Relaxed structures from a DFT study of an adatom of Se on free-standing monolayer 2H-MoTe2

They can include metastable forms and reference structures, such as a clean host or a free molecule. Learned potentials proposed many of the starting structures, and made any amorphous part.

A slab (Mo36SeTe72, charge -1, net moment 1 μB), relaxed in rev-vdW-DF2:
109
Lattice="21.2289 0 0 -10.6145 18.3848 0 0 0 20" pbc="T T F"
Te 7.074 2.041 7.101
Te 10.616 2.043 7.085
Te 14.152 2.043 7.085
Te 17.694 2.041 7.101
Te -0.006 2.065 7.059
Te 3.545 2.065 7.058
Te -1.771 5.115 7.085
Te 1.77 5.103 7.106
Te 5.31 5.115 7.085
Te 8.846 5.108 7.086
Te 12.384 5.107 7.092
Te 15.922 5.108 7.086
Te -3.536 8.173 7.094
Te 0.001 8.173 7.089
Te 3.538 8.173 7.09
Te 7.075 8.173 7.094
Te 10.614 8.171 7.085
Te 14.154 8.171 7.085
Te -5.301 11.23 7.085
Te -1.767 11.236 7.09
Te 1.769 11.235 7.098
Te 5.306 11.236 7.09
Te 8.84 11.23 7.085
Te 12.384 11.239 7.102
Te -7.061 14.283 7.058
Te -3.542 14.302 7.107
Te 0.001 14.298 7.089
Te 3.538 14.298 7.089
Te 7.081 14.302 7.107
Te 10.6 14.283 7.058
Te -5.284 17.359 7.058
Te -1.761 17.361 7.085
Te 1.769 17.361 7.095
Te 5.299 17.361 7.085
Te 8.822 17.358 7.058
Te -8.845 17.363 7.167
Mo 10.613 0.005 8.897
Mo 14.155 0.005 8.897
Mo 3.64 0.058 8.883
Mo 21.127 0.057 8.883
Mo 1.771 3.034 8.895
Mo -1.75 3.077 8.893
Mo 5.289 3.077 8.893
Mo 8.854 3.068 8.894
Mo 12.384 3.058 8.895
Mo 15.914 3.067 8.894
Mo -0.009 6.134 8.899
Mo 3.548 6.134 8.899
Mo 7.079 6.126 8.897
Mo 10.611 6.132 8.895
Mo 14.157 6.132 8.895
Mo 17.69 6.126 8.897
Mo -1.763 9.196 8.9
Mo 1.769 9.187 8.901
Mo 5.302 9.196 8.9
Mo 8.85 9.193 8.897
Mo 12.384 9.184 8.894
Mo 15.918 9.192 8.897
Mo -3.538 12.246 8.899
Mo 7.077 12.246 8.899
Mo -7.055 12.268 8.893
Mo -0.004 12.26 8.901
Mo 3.543 12.26 8.901
Mo 10.594 12.268 8.893
Mo 12.384 15.204 8.883
Mo -5.336 15.337 8.894
Mo -1.759 15.326 8.899
Mo 1.77 15.314 8.9
Mo 5.297 15.326 8.899
Mo 8.875 15.337 8.894
Mo -3.536 18.363 8.893
Mo 7.075 18.363 8.893
Te -8.845 17.364 10.501
Te 7.074 2.041 10.687
Te 10.615 2.044 10.706
Te 14.153 2.044 10.706
Te 17.694 2.041 10.687
Te -0.008 2.054 10.724
Te 3.547 2.054 10.725
Te -1.772 5.11 10.709
Te 1.77 5.097 10.691
Te 5.311 5.111 10.709
Te 8.847 5.107 10.705
Te 12.384 5.107 10.698
Te 15.921 5.106 10.705
Te -3.538 8.171 10.701
Te 0 8.171 10.71
Te 3.539 8.171 10.71
Te 7.077 8.171 10.701
Te 10.616 8.171 10.706
Te 14.152 8.171 10.706
Te -5.305 11.231 10.709
Te -1.769 11.236 10.71
Te 1.769 11.235 10.703
Te 5.308 11.236 10.71
Te 8.844 11.231 10.709
Te 12.384 11.239 10.686
Te -7.071 14.286 10.725
Te -3.547 14.305 10.69
Te 0 14.3 10.711
Te 3.539 14.3 10.711
Te 7.086 14.305 10.69
Te 10.61 14.286 10.725
Te -5.293 17.366 10.725
Te -1.764 17.365 10.709
Te 1.769 17.364 10.701
Te 5.303 17.364 10.709
Te 8.831 17.366 10.725
Se -8.843 17.369 12.942

A slab (Mo36SeTe72, charge -2, net moment 2 μB), relaxed in rev-vdW-DF2:
109
Lattice="21.2289 0 0 -10.6145 18.3848 0 0 0 20" pbc="T T F"
Te 7.073 2.035 7.108
Te 10.614 2.039 7.09
Te 14.152 2.039 7.09
Te 17.693 2.035 7.108
Te -0.006 2.062 7.068
Te 3.543 2.062 7.068
Te -1.77 5.111 7.094
Te 1.768 5.101 7.104
Te 5.307 5.111 7.094
Te 8.844 5.104 7.084
Te 12.383 5.105 7.098
Te 15.922 5.104 7.084
Te -3.535 8.169 7.098
Te 0 8.171 7.093
Te 3.537 8.171 7.093
Te 7.072 8.169 7.098
Te 10.613 8.169 7.089
Te 14.153 8.169 7.089
Te -5.302 11.229 7.091
Te -1.768 11.233 7.087
Te 1.768 11.234 7.104
Te 5.305 11.233 7.087
Te 8.839 11.229 7.091
Te 12.383 11.238 7.102
Te -7.063 14.284 7.066
Te -3.545 14.3 7.114
Te 0.001 14.294 7.092
Te 3.536 14.294 7.092
Te 7.082 14.3 7.114
Te 10.6 14.284 7.066
Te -5.281 17.354 7.055
Te -1.76 17.357 7.091
Te 1.768 17.356 7.093
Te 5.297 17.357 7.091
Te 8.818 17.354 7.055
Te -8.846 17.373 7.197
Mo 3.672 0.057 8.895
Mo 21.094 0.058 8.895
Mo 1.768 3.044 8.901
Mo -1.753 3.069 8.897
Mo 5.289 3.069 8.897
Mo 8.852 3.071 8.895
Mo 12.383 3.054 8.895
Mo 15.914 3.071 8.895
Mo 0.002 6.133 8.9
Mo 3.535 6.133 8.9
Mo 7.086 6.121 8.898
Mo 10.602 6.128 8.895
Mo 14.164 6.128 8.895
Mo 17.68 6.121 8.897
Mo -1.764 9.199 8.9
Mo 1.768 9.184 8.901
Mo 5.301 9.199 8.9
Mo 8.848 9.187 8.897
Mo 12.383 9.186 8.895
Mo 15.918 9.187 8.897
Mo -3.53 12.241 8.9
Mo 7.067 12.241 8.9
Mo -7.062 12.264 8.896
Mo -0.013 12.257 8.901
Mo 3.55 12.257 8.901
Mo 10.599 12.264 8.896
Mo 12.383 15.197 8.893
Mo -5.338 15.343 8.9
Mo -1.757 15.319 8.9
Mo 1.769 15.313 8.9
Mo 5.294 15.319 8.9
Mo 8.875 15.344 8.9
Mo -3.541 18.351 8.897
Mo 0.006 18.382 8.898
Mo 3.531 18.382 8.897
Mo 7.078 18.352 8.897
Te -8.846 17.373 10.49
Te 7.075 2.035 10.686
Te 10.614 2.041 10.703
Te 14.152 2.041 10.702
Te 17.691 2.036 10.685
Te -0.009 2.058 10.73
Te 3.546 2.058 10.73
Te -1.772 5.109 10.703
Te 1.768 5.099 10.698
Te 5.309 5.109 10.704
Te 8.846 5.103 10.709
Te 12.383 5.106 10.692
Te 15.92 5.103 10.708
Te -3.538 8.168 10.698
Te -0.001 8.171 10.708
Te 3.538 8.171 10.708
Te 7.075 8.168 10.699
Te 10.615 8.168 10.703
Te 14.151 8.168 10.703
Te -5.305 11.228 10.705
Te -1.769 11.232 10.714
Te 1.769 11.234 10.698
Te 5.306 11.233 10.714
Te 8.842 11.228 10.705
Te 12.383 11.237 10.69
Te -7.071 14.283 10.729
Te -3.547 14.301 10.688
Te 0 14.295 10.71
Te 3.537 14.295 10.71
Te 7.084 14.301 10.688
Te 10.608 14.283 10.729
Te -5.284 17.36 10.742
Te -1.761 17.36 10.707
Te 1.768 17.358 10.704
Te 5.298 17.36 10.706
Te 8.82 17.36 10.742
Se -8.846 17.362 12.945
